Relaxed structures from a DFT study of these cases:
- an O vacancy with 2 N in place of 2 O beside it near the interface of amorphous Al2O3 on amorphous InGaZnO4
- an O vacancy near the interface of amorphous Al2O3 on amorphous InGaZnO4

They can include metastable forms and reference structures, such as a clean host or a free molecule. Learned potentials proposed many of the starting structures, and made any amorphous part.

A periodic cell (Al52Ga20In20N2O155Zn20, charge +4), relaxed in r2SCAN:
269
Lattice="11 0 0 0 11 0 0 0 25.6374" pbc="T T T"
O 7.573 9.491 0.246
Ga 8.319 3.77 0.298
O 0.28 9.932 0.266
In 2.615 3.984 0.492
O 5.683 7.196 0.638
Zn 6.991 0.275 0.733
Zn 3.564 0.557 0.71
Ga 5.722 5.325 1.06
O 8.977 5.359 1.075
In 3.585 7.535 1.122
In 9.409 9.112 1.055
O 5.884 3.276 1.161
In 10.948 6.177 1.169
O 1.404 7.74 1.174
O 3.871 5.384 1.428
O 9.109 2.704 1.62
Zn 0.014 2.946 1.637
O 3.082 2.237 1.659
O 3.303 9.86 1.665
O 0.418 1.012 1.758
Zn 1.425 9.662 1.883
O 0.905 4.544 2.225
O 5.786 0.337 2.398
O 8.712 10.685 2.436
Ga 5.71 2.179 2.546
O 9.571 7.601 2.584
O 6.389 5.654 2.877
Zn 8.409 5.871 2.888
Ga 10.286 0.401 3.037
O 4.247 7.764 3.155
Ga 2.772 2.117 3.45
Zn 8.771 2.995 3.472
O 0.297 9.81 3.52
In 4.203 9.968 3.549
O 7.073 2.225 3.818
O 4.523 2.83 3.836
Zn 4.844 4.838 3.831
O 0.959 6.828 3.803
Ga 1.276 4.984 3.993
Ga 10.624 8.079 4.038
In 7.276 10.993 4.089
O 2.865 0.485 4.253
O 9.279 4.645 4.285
Zn 2.777 7.255 4.314
In 5.967 7.414 4.347
O 1.597 3.114 4.423
O 10.034 1.559 4.463
O 3.131 5.327 4.625
O 5.918 9.489 4.597
Zn 1.505 10.308 5.008
O 7.838 7.048 5.127
O 2.867 8.961 5.195
Ga 5.675 2.579 5.382
O 6.044 4.407 5.522
O 8.617 10.101 5.481
Zn 0.008 3.076 5.636
O 6.483 1.02 5.879
O 0.749 4.995 5.932
In 8.164 5.118 5.942
O 10.588 8.266 5.869
O 5.012 7.011 6.235
In 9.668 0.607 6.365
In 2.678 4.149 6.378
O 4.04 2.461 6.469
Zn 0.186 6.612 6.746
In 8.565 8.343 6.68
O 0.724 10.861 6.742
Zn 2.588 1.044 7.024
In 3.759 8.428 7
O 9.665 2.646 7.069
O 1.37 2.618 7.201
Zn 5.551 5.468 7.3
O 9.312 6.395 7.447
O 3.998 10.554 7.456
In 6.177 10.918 7.542
O 1.672 7.769 7.664
O 7.349 4.475 7.776
Ga 0.685 9.344 7.811
O 8.322 0.504 8.029
O 3.924 4.572 8.134
O 7.002 9.052 8.051
Ga 4.372 2.757 8.327
In 7.934 2.587 8.427
O 5.957 1.876 8.522
O 9.992 9.126 8.611
In 0.049 2.907 8.79
Zn 8.437 5.545 9.021
O 3.138 1.499 9.056
O 4.075 8.481 9.137
O 5.88 6.132 9.238
O 1.738 9.906 9.38
Ga 3.608 10.434 9.353
Zn 2.221 7.728 9.627
O 9.289 3.771 9.699
In 6.156 8.135 9.694
In 8.967 10.836 9.856
O 1.411 3.808 10.103
Ga 9.951 7.935 10.09
O 10.489 1.281 10.161
Ga 4.647 5.186 10.195
O 8.291 7.108 10.229
O 5.248 10.691 10.221
O 4.535 3.302 10.415
O 0.474 6.995 10.374
O 7.691 1.432 10.546
Zn 0.926 0.121 10.621
Zn 5.734 1.558 10.552
Ga 2.748 2.634 10.627
O 3.134 6.279 10.711
O 9.852 9.481 11.263
O 2.324 1.06 11.459
In 1.318 5.392 11.472
In 8.968 2.72 11.591
O 3.334 9.186 11.805
O 5.351 5.76 11.947
Zn 7.589 6.26 11.934
O 5.882 8.355 11.925
Ga 4.207 7.371 11.966
Zn 5.01 10.252 12.188
O 8.363 4.585 12.362
O 2.679 3.762 12.522
O 4.674 1.167 12.764
O 0.489 2.78 12.935
Ga 9.824 8.852 13.021
O 8.315 7.745 13.146
Ga 2.775 1.194 13.224
Ga 2.343 9.022 13.346
Zn 4.461 4.683 13.371
O 0.477 5.498 13.376
O 0.598 8.238 13.355
N 8.065 2.045 13.519
N 1.867 2.953 13.474
O 3.229 7.176 13.472
Ga 6.141 1.847 13.736
Ga 6.698 8.394 13.755
O 6.025 3.681 13.879
O 1.827 10.803 13.929
Al 7.87 4.026 13.982
O 6.314 10.162 14.028
Al 0.138 3.99 14.219
Al 0.71 6.853 14.486
O 9.638 9.922 14.484
In 9.266 0.96 14.858
O 9.501 3.9 14.864
O 7.498 5.537 14.958
O 3.149 9.078 15.094
O 5.764 7.537 15.178
O 4.221 5.557 15.263
Al 3.694 7.374 15.295
O 5.521 1.391 15.48
O 10.27 7.132 15.456
O 2.01 6.593 15.601
Al 2.065 10.319 15.742
Al 6.259 10.806 15.696
Al 5.91 5.65 15.821
O 3.196 3.267 15.852
O 0.871 4.138 15.86
Al 9.922 8.885 15.939
Al 8.718 6.386 15.979
O 10.688 1.907 16.13
Al 2.603 4.949 16.051
O 7.916 0.122 16.286
O 2.318 0.941 16.287
Al 1.529 2.471 16.261
O 8.286 8.168 16.272
O 0.511 9.604 16.369
Al 4.723 2.658 16.487
Al 9.773 3.451 16.663
O 5.832 4.04 16.755
O 5.569 9.628 16.779
Al 6.638 8.164 16.937
O 8.131 2.676 17.178
O 8.964 5.052 17.159
O 6.72 6.351 17.336
O 3.962 7.538 17.253
Al 7.348 4.221 17.63
O 2.775 10.072 17.636
Al 7.939 1.034 17.817
O 2.551 5.126 17.821
Al 4.233 9.179 17.846
O 4.326 1.857 17.985
O 1.581 2.525 18.096
Al 0.999 9.511 18.119
Al 2.695 0.944 18.215
O 10.36 3.409 18.442
Al 2.777 6.784 18.363
O 1.413 7.857 18.525
O 10.261 9.042 18.634
O 6.513 0.457 18.651
O 9.417 0.757 18.742
Al 1.237 4.262 18.722
O 6.859 8.456 18.698
O 0.961 0.175 18.84
Al 10.951 1.745 18.836
O 0.16 5.657 18.883
Al 7.266 6.734 19.143
Al 9.498 4.973 19.247
O 7.543 4.639 19.323
O 9.001 6.752 19.314
Al 10.745 7.364 19.291
Al 5.151 1.419 19.532
O 4.606 9.243 19.613
Al 9.525 10.242 19.703
Al 6.43 9.887 19.816
O 3.369 0.769 19.933
O 3.502 6.674 19.968
O 5.996 6.311 20.304
O 1.945 4.199 20.387
O 0.524 1.883 20.523
O 6.029 2.727 20.47
O 8.033 10.169 20.537
Al 1.061 0.141 20.772
Al 6.19 4.554 20.797
Al 4.911 7.685 20.767
O 2.083 9.669 20.831
O 5.606 0.259 20.902
O 9.838 4.635 20.965
O 0.154 7.405 21.011
Al 3.802 10.326 21.016
Al 3.009 5.44 21.117
O 10.496 10.371 21.113
O 6.284 8.7 21.434
Al 1.367 2.976 21.557
O 4.436 4.523 21.645
Al 1.684 8.132 21.8
Al 6.642 1.598 21.851
Al 0.109 5.743 21.866
O 3.685 8.289 21.997
O 1.894 6.271 22.198
Al 7.627 9.587 22.166
O 8.299 2.314 22.267
O 7.223 4.837 22.293
Al 8.892 4.163 22.406
O 2.751 2.423 22.543
O 1.074 0.419 22.565
O 0.523 3.993 22.68
O 3.91 10.899 22.8
Al 4.197 3.342 22.943
Al 10.644 10.229 22.906
O 7.021 0.074 23.033
O 9.105 9.067 23.012
O 9.818 5.921 23.11
O 5.646 2.352 23.151
O 0.796 8.829 23.294
Al 2.527 0.825 23.352
O 5.054 6.449 23.532
Al 4.175 7.92 23.649
Al 6.608 5.769 23.686
Al 9.312 7.449 23.784
Al 5.388 10.836 23.793
Al 8.743 1.716 23.893
O 10.046 0.538 24.201
O 9.351 3.537 24.209
O 7.604 7.171 24.2
O 5.394 9.122 24.258
Al 0.129 3.961 24.362
O 4.111 3.504 24.702
O 2.862 8.048 24.797
O 2.171 0.534 25.008
Al 5.756 2.65 25.031
Al 1.075 8.405 25.04
O 6.726 4.628 25.081
O 7.54 1.961 25.202
O 1.029 5.176 25.247
Al 6.583 8.226 25.21
O 5.229 0.82 25.283
O 10.29 7.673 25.258
O 0.622 2.603 25.367
Al 0.467 0.768 25.52

A periodic cell (Al52Ga20In20N2O155Zn20, charge +4), relaxed in r2SCAN:
269
Lattice="11 0 0 0 11 0 0 0 25.6374" pbc="T T T"
O 7.564 9.479 0.239
O 0.272 9.92 0.244
Ga 8.281 3.761 0.269
In 2.585 3.964 0.509
O 5.689 7.182 0.648
Zn 6.938 0.243 0.71
Zn 3.539 0.561 0.702
Ga 5.686 5.298 1.078
O 8.979 5.318 1.099
In 3.572 7.526 1.086
In 9.409 9.103 1.05
O 5.843 3.243 1.173
In 10.97 6.154 1.19
O 1.397 7.734 1.154
O 3.838 5.394 1.361
O 9.111 2.771 1.627
Zn 0.033 2.899 1.646
O 3.334 9.837 1.622
O 0.39 0.978 1.742
O 3.071 2.22 1.675
Zn 1.457 9.663 1.844
O 0.93 4.486 2.221
O 5.816 0.313 2.385
O 8.768 10.655 2.432
O 9.646 7.558 2.536
Ga 5.782 2.151 2.579
O 6.399 5.582 2.862
Zn 8.444 5.849 2.946
Ga 10.346 0.321 3.085
O 4.303 7.725 3.094
Ga 2.844 2.062 3.474
Zn 8.863 2.908 3.531
O 0.384 9.758 3.502
In 4.264 9.918 3.504
O 1.037 6.737 3.743
O 7.156 2.146 3.82
O 4.596 2.738 3.905
Zn 4.959 4.749 3.94
Ga 1.325 4.894 4.011
Ga 10.724 8.012 3.979
In 7.348 10.957 4.103
O 2.934 0.416 4.237
O 9.376 4.593 4.242
Zn 2.861 7.153 4.247
In 6.044 7.365 4.266
O 1.652 3.039 4.435
O 10.116 1.52 4.474
O 6.002 9.43 4.519
O 3.2 5.236 4.601
O 7.946 6.939 4.959
Zn 1.591 10.231 5.019
O 2.936 8.862 5.108
O 8.768 10.085 5.406
Ga 5.738 2.487 5.484
O 6.168 4.308 5.524
Zn 0.18 2.986 5.738
O 10.659 8.178 5.791
In 8.298 5.052 5.927
O 6.644 0.983 5.952
O 0.856 4.944 5.952
O 5.081 6.859 6.107
In 9.769 0.566 6.401
In 2.819 4.132 6.435
In 8.653 8.276 6.535
O 4.177 2.418 6.618
Zn 0.275 6.579 6.742
O 0.839 10.821 6.729
In 3.894 8.326 6.888
Zn 2.765 0.985 7.055
O 9.809 2.62 7.1
O 1.557 2.613 7.298
Zn 5.678 5.408 7.288
O 4.159 10.432 7.275
O 9.372 6.347 7.387
O 1.759 7.72 7.588
In 6.35 10.84 7.61
O 7.457 4.409 7.739
O 7.06 8.857 7.756
Ga 0.846 9.333 7.849
O 8.46 0.432 8.075
O 4.049 4.572 8.132
In 8.089 2.544 8.454
Ga 4.429 2.711 8.569
O 10.161 9.104 8.625
O 6.092 1.882 8.679
In 0.223 3.059 8.861
Zn 8.429 5.576 8.994
O 4.212 8.327 9.009
O 3.34 1.182 9.103
O 6.053 6.134 9.193
Ga 3.888 10.236 9.171
O 1.976 9.811 9.328
Zn 2.298 7.671 9.538
In 6.336 8.191 9.599
O 9.37 3.835 9.694
O 5.705 10.365 9.777
In 9.414 10.877 9.849
O 10.958 1.226 9.857
Zn 1.699 0.566 10.117
Ga 4.722 5.29 10.14
Ga 10.043 7.932 10.118
O 8.361 7.138 10.2
O 1.527 3.913 10.255
O 4.526 3.438 10.4
O 0.565 6.993 10.372
Zn 6.139 1.187 10.537
O 8.096 1.399 10.561
O 3.248 6.396 10.691
Ga 2.905 3.081 11.225
O 9.831 9.416 11.293
In 8.974 2.933 11.632
In 1.427 5.545 11.642
O 2.491 1.358 11.721
O 3.445 9.3 11.832
O 5.473 5.864 11.903
Zn 7.521 6.371 11.897
Ga 4.317 7.462 11.919
O 5.968 8.432 11.958
O 5.331 1.152 12.249
O 8.287 4.714 12.422
Zn 5.066 10.268 12.385
O 10.852 3.012 12.613
O 2.791 4.199 12.679
Ga 9.83 8.847 13.039
Ga 1.594 1.155 13.227
O 8.332 7.731 13.214
Zn 4.473 4.833 13.341
O 0.576 8.148 13.342
Ga 2.344 8.945 13.296
O 0.297 5.505 13.429
O 3.297 7.213 13.417
N 8.053 2.096 13.534
Ga 6.152 1.93 13.673
N 0.139 2.096 13.788
Ga 6.726 8.393 13.804
O 5.976 3.759 13.928
O 1.551 10.55 13.924
Al 7.757 4.163 14.008
O 6.294 10.143 14.085
Al 10.911 3.974 14.189
Al 0.584 6.83 14.54
O 9.586 9.928 14.496
In 9.383 1.012 14.82
O 9.306 3.831 14.97
O 7.441 5.619 15.025
O 3.144 9.108 15.07
O 5.727 7.572 15.232
O 4.17 5.607 15.297
Al 3.666 7.407 15.279
O 5.423 1.421 15.352
O 1.97 6.634 15.55
O 10.195 7.154 15.557
Al 1.991 10.28 15.72
Al 6.228 10.877 15.69
O 3.088 3.275 15.782
O 0.793 4.157 15.755
Al 5.838 5.693 15.858
Al 2.528 4.966 15.977
Al 9.846 8.919 15.96
Al 8.629 6.45 16.078
O 7.884 0.252 16.246
O 2.147 0.95 16.168
Al 1.401 2.506 16.236
O 8.208 8.232 16.327
Al 4.641 2.691 16.385
O 0.448 9.59 16.384
O 10.562 1.909 16.479
Al 9.623 3.454 16.776
O 5.74 4.074 16.767
O 5.529 9.705 16.797
Al 6.545 8.206 16.951
O 8.892 5.096 17.232
O 8.009 2.748 17.326
O 3.914 7.593 17.256
O 6.669 6.371 17.383
O 2.719 10.132 17.59
Al 7.224 4.295 17.692
Al 7.89 1.069 17.822
O 2.447 5.162 17.762
Al 4.173 9.241 17.83
O 4.283 1.848 17.882
O 1.558 2.564 18.067
Al 0.94 9.544 18.111
Al 2.634 0.99 18.154
Al 2.716 6.807 18.326
O 10.329 3.486 18.502
O 1.375 7.905 18.544
O 6.465 0.477 18.649
O 10.207 9.074 18.646
Al 10.891 1.759 18.713
Al 1.174 4.285 18.713
O 6.77 8.481 18.721
O 0.912 0.197 18.816
O 9.342 0.779 18.774
O 0.122 5.713 18.933
Al 7.207 6.775 19.187
Al 9.447 5.022 19.262
O 8.952 6.807 19.348
Al 10.7 7.415 19.297
O 7.468 4.721 19.378
Al 5.102 1.473 19.469
O 4.529 9.3 19.61
Al 9.463 10.273 19.708
Al 6.367 9.93 19.815
O 3.331 0.846 19.872
O 3.449 6.681 19.928
O 5.961 2.775 20.446
O 1.908 4.207 20.367
O 5.933 6.365 20.354
O 0.468 1.904 20.46
O 7.972 10.175 20.542
Al 0.988 0.179 20.747
Al 4.827 7.735 20.739
Al 6.133 4.599 20.816
O 2.065 9.733 20.848
O 5.544 0.32 20.881
O 9.774 4.67 20.976
O 0.116 7.442 21.026
Al 3.763 10.444 20.963
Al 2.96 5.455 21.087
O 10.451 10.367 21.109
O 6.186 8.759 21.447
Al 1.315 2.971 21.521
O 4.383 4.564 21.669
Al 6.58 1.631 21.827
Al 1.667 8.175 21.807
Al 0.052 5.741 21.868
O 3.606 8.213 22.007
O 1.82 6.276 22.16
Al 7.57 9.596 22.166
O 8.246 2.323 22.254
O 7.174 4.845 22.312
Al 8.839 4.16 22.408
O 1.008 0.467 22.549
O 2.712 2.43 22.515
O 0.477 3.986 22.662
O 3.864 10.902 22.775
Al 4.147 3.355 22.945
Al 10.598 10.241 22.899
O 6.976 0.094 23.023
O 9.055 9.068 23.003
O 5.607 2.376 23.143
O 9.78 5.929 23.117
Al 2.479 0.836 23.332
O 0.761 8.854 23.287
O 5.013 6.43 23.62
Al 4.144 7.913 23.646
Al 6.578 5.762 23.715
Al 9.278 7.458 23.785
Al 5.342 10.828 23.771
Al 8.687 1.696 23.875
O 9.993 0.525 24.195
O 9.311 3.53 24.197
O 7.575 7.166 24.202
O 5.365 9.116 24.251
Al 0.098 3.941 24.351
O 4.065 3.478 24.707
O 2.825 8.051 24.773
O 2.147 0.534 24.991
Al 5.707 2.631 25.037
Al 1.044 8.399 25.029
O 6.701 4.619 25.102
O 7.511 1.957 25.209
O 0.997 5.153 25.241
O 10.268 7.66 25.25
Al 6.56 8.225 25.21
O 5.197 0.807 25.261
O 0.58 2.58 25.354
Al 0.437 0.75 25.507

A periodic cell (Al52Ga20In20N2O155Zn20, charge +3, net moment 1 μB), relaxed in r2SCAN:
269
Lattice="11 0 0 0 11 0 0 0 25.6374" pbc="T T T"
O 7.586 9.504 0.247
O 0.3 9.934 0.246
Ga 8.319 3.779 0.328
In 2.598 3.972 0.525
O 5.707 7.194 0.648
Zn 7.017 0.296 0.726
Zn 3.584 0.575 0.723
Ga 5.708 5.317 1.087
O 8.994 5.35 1.113
In 3.595 7.534 1.08
In 9.429 9.112 1.058
O 5.87 3.262 1.193
In 10.976 6.163 1.216
O 1.417 7.742 1.16
O 3.857 5.403 1.372
O 9.104 2.68 1.62
Zn 0.005 2.919 1.648
O 3.353 9.84 1.616
O 3.112 2.237 1.688
O 0.437 0.994 1.761
Zn 1.475 9.677 1.853
O 0.954 4.476 2.231
O 5.837 0.316 2.388
O 8.78 10.665 2.433
Ga 5.778 2.155 2.587
O 9.646 7.583 2.555
O 6.404 5.589 2.878
Zn 8.459 5.849 2.951
Ga 10.355 0.346 3.076
O 4.307 7.728 3.094
Ga 2.835 2.062 3.476
Zn 8.85 2.92 3.505
O 0.386 9.77 3.509
In 4.272 9.912 3.502
O 1.013 6.724 3.741
O 7.148 2.148 3.841
O 4.588 2.731 3.919
Zn 4.946 4.749 3.94
Ga 1.321 4.884 4.026
Ga 10.728 8.026 3.994
In 7.351 10.958 4.103
O 2.934 0.407 4.211
Zn 2.844 7.148 4.217
O 9.38 4.578 4.27
In 6.045 7.362 4.263
O 10.119 1.516 4.492
O 1.656 3.026 4.47
O 6.001 9.43 4.537
O 3.19 5.233 4.625
O 7.943 6.926 4.971
Zn 1.602 10.245 5.019
O 2.922 8.856 5.099
O 8.761 10.054 5.396
Ga 5.723 2.478 5.49
O 6.141 4.299 5.525
Zn 0.159 2.99 5.764
O 10.661 8.166 5.811
In 8.267 5.03 5.931
O 6.637 0.978 5.97
O 0.847 4.927 5.962
O 5.1 6.86 6.113
In 9.779 0.534 6.382
In 2.804 4.103 6.447
In 8.652 8.248 6.54
O 4.157 2.388 6.64
O 0.842 10.796 6.745
Zn 0.247 6.548 6.75
In 3.873 8.306 6.861
Zn 2.714 0.975 7.122
O 9.824 2.581 7.153
O 1.539 2.606 7.346
Zn 5.656 5.374 7.271
O 4.125 10.419 7.284
O 9.349 6.309 7.41
O 1.757 7.685 7.582
In 6.326 10.799 7.598
O 7.442 4.336 7.734
O 7.077 8.832 7.784
Ga 0.841 9.292 7.844
O 8.463 0.373 8.034
O 4.049 4.544 8.157
In 8.052 2.464 8.412
Ga 4.412 2.671 8.582
O 10.16 9.009 8.617
O 6.062 1.816 8.694
In 0.186 2.959 8.937
Zn 8.372 5.505 9.001
O 4.198 8.281 8.975
O 3.313 1.152 9.174
O 6.082 6.1 9.189
Ga 3.85 10.195 9.168
O 1.953 9.769 9.349
Zn 2.324 7.632 9.519
In 6.313 8.153 9.595
O 9.239 3.675 9.806
O 5.66 10.292 9.767
In 9.415 10.766 9.799
O 10.962 1.108 9.871
Ga 4.763 5.242 10.137
Ga 10.061 7.833 10.116
Zn 1.694 0.472 10.288
O 1.528 3.826 10.295
O 8.394 7.02 10.26
O 4.55 3.402 10.415
O 0.609 6.923 10.357
Zn 6.055 1.079 10.541
O 8.011 1.137 10.546
O 3.318 6.37 10.687
Ga 2.943 2.999 11.26
O 9.837 9.323 11.266
In 8.661 2.703 11.648
In 1.538 5.511 11.606
O 2.457 1.343 11.847
O 3.434 9.22 11.798
O 5.553 5.84 11.908
Ga 4.361 7.438 11.93
Zn 7.54 6.352 11.97
O 5.976 8.439 11.991
O 5.201 1.127 12.241
Zn 5.014 10.239 12.418
O 10.669 2.915 12.583
O 8.53 4.717 12.637
O 2.829 4.18 12.668
Ga 9.841 8.846 13.027
Ga 2.262 8.873 13.203
O 8.328 7.709 13.251
O 0.529 8.025 13.312
N 10.906 1.863 13.424
Zn 4.415 4.924 13.41
O 0.374 5.474 13.395
O 3.32 7.149 13.417
Ga 1.675 1.146 13.455
Al 10.085 4.396 13.479
Ga 6.013 1.936 13.646
N 7.885 2.178 13.597
O 1.308 10.395 13.69
Ga 6.733 8.42 13.836
O 5.863 3.782 13.934
O 6.272 10.171 14.098
Al 7.638 4.038 14.173
O 9.511 9.944 14.45
Al 0.552 6.777 14.57
In 9.256 1.067 14.796
O 9.363 3.977 14.971
O 3.048 9.128 14.984
O 7.386 5.585 15.08
O 5.697 7.611 15.246
O 2.044 1.106 15.315
Al 3.638 7.443 15.285
O 5.378 1.453 15.393
O 4.146 5.645 15.404
O 10.152 7.171 15.547
Al 1.868 10.332 15.518
O 1.941 6.635 15.567
Al 6.223 10.925 15.695
O 3.074 3.325 15.882
Al 5.812 5.712 15.945
Al 9.782 8.956 15.91
Al 2.492 5.003 16.107
Al 8.585 6.464 16.114
Al 1.403 2.518 16.208
O 7.884 0.234 16.262
O 10.608 1.923 16.28
O 0.749 4.217 16.312
O 8.165 8.261 16.307
O 0.384 9.691 16.344
Al 4.634 2.718 16.46
Al 9.903 3.596 16.681
O 5.785 4.064 16.828
O 5.508 9.774 16.8
Al 6.504 8.261 16.964
O 8.157 2.753 17.237
O 3.857 7.746 17.236
O 8.93 5.124 17.257
O 6.664 6.438 17.395
O 2.697 10.448 17.397
Al 7.332 4.225 17.688
Al 7.958 1.109 17.806
Al 4.092 9.411 17.774
O 2.586 5.248 17.865
O 4.271 1.862 17.969
O 1.587 2.398 18.024
Al 0.874 9.624 18.063
Al 2.674 1.03 18.443
Al 2.747 6.917 18.364
O 10.408 3.485 18.524
O 1.414 8.035 18.523
Al 1.153 4.364 18.558
O 10.192 9.116 18.637
O 6.521 0.55 18.651
O 6.782 8.53 18.722
O 9.403 0.804 18.776
Al 10.929 1.783 18.83
O 0.123 5.794 18.826
O 0.941 0.175 18.933
Al 9.476 5.071 19.244
Al 7.223 6.814 19.175
Al 10.705 7.463 19.299
O 7.503 4.717 19.365
O 8.956 6.848 19.358
Al 5.175 1.495 19.531
O 4.507 9.385 19.558
Al 9.486 10.302 19.739
Al 6.384 9.969 19.802
O 3.378 0.881 20.044
O 3.47 6.766 19.957
O 1.884 4.247 20.288
O 5.956 6.381 20.336
O 0.515 1.905 20.533
O 6.024 2.792 20.474
O 7.989 10.209 20.544
Al 4.859 7.759 20.735
Al 0.995 0.17 20.85
Al 6.17 4.62 20.812
O 5.6 0.329 20.899
O 2.077 9.749 20.902
O 9.823 4.711 20.955
Al 2.969 5.469 21.043
O 0.147 7.471 21.005
Al 3.794 10.394 21.061
O 10.441 10.397 21.164
O 6.204 8.79 21.411
Al 1.349 3.053 21.509
O 4.389 4.56 21.617
Al 1.675 8.178 21.812
Al 6.629 1.653 21.868
Al 0.092 5.798 21.855
O 3.668 8.328 22.002
O 1.879 6.297 22.158
Al 7.578 9.625 22.167
O 8.294 2.353 22.273
O 7.209 4.875 22.308
Al 8.89 4.22 22.408
O 2.715 2.477 22.526
O 1.029 0.447 22.63
O 0.502 4.037 22.665
O 3.9 10.957 22.826
Al 4.167 3.394 22.944
O 6.987 0.111 23.035
O 9.05 9.087 23.025
Al 10.599 10.242 22.956
O 9.8 5.96 23.099
O 5.634 2.422 23.15
O 0.757 8.835 23.3
Al 2.504 0.887 23.367
O 5.036 6.448 23.549
Al 4.175 7.927 23.64
Al 6.591 5.777 23.719
Al 9.292 7.472 23.799
Al 5.374 10.851 23.816
Al 8.746 1.764 23.904
O 10.008 0.549 24.234
O 9.349 3.574 24.212
O 7.591 7.176 24.215
O 5.394 9.13 24.258
Al 0.132 3.976 24.36
O 4.082 3.507 24.709
O 2.849 8.057 24.765
O 2.185 0.577 25.026
Al 5.743 2.678 25.044
Al 1.063 8.396 25.039
O 6.71 4.625 25.104
O 7.534 1.989 25.201
Al 6.586 8.242 25.227
O 5.236 0.844 25.286
O 1.02 5.185 25.258
O 10.283 7.674 25.263
O 0.608 2.608 25.36
Al 0.471 0.773 25.529
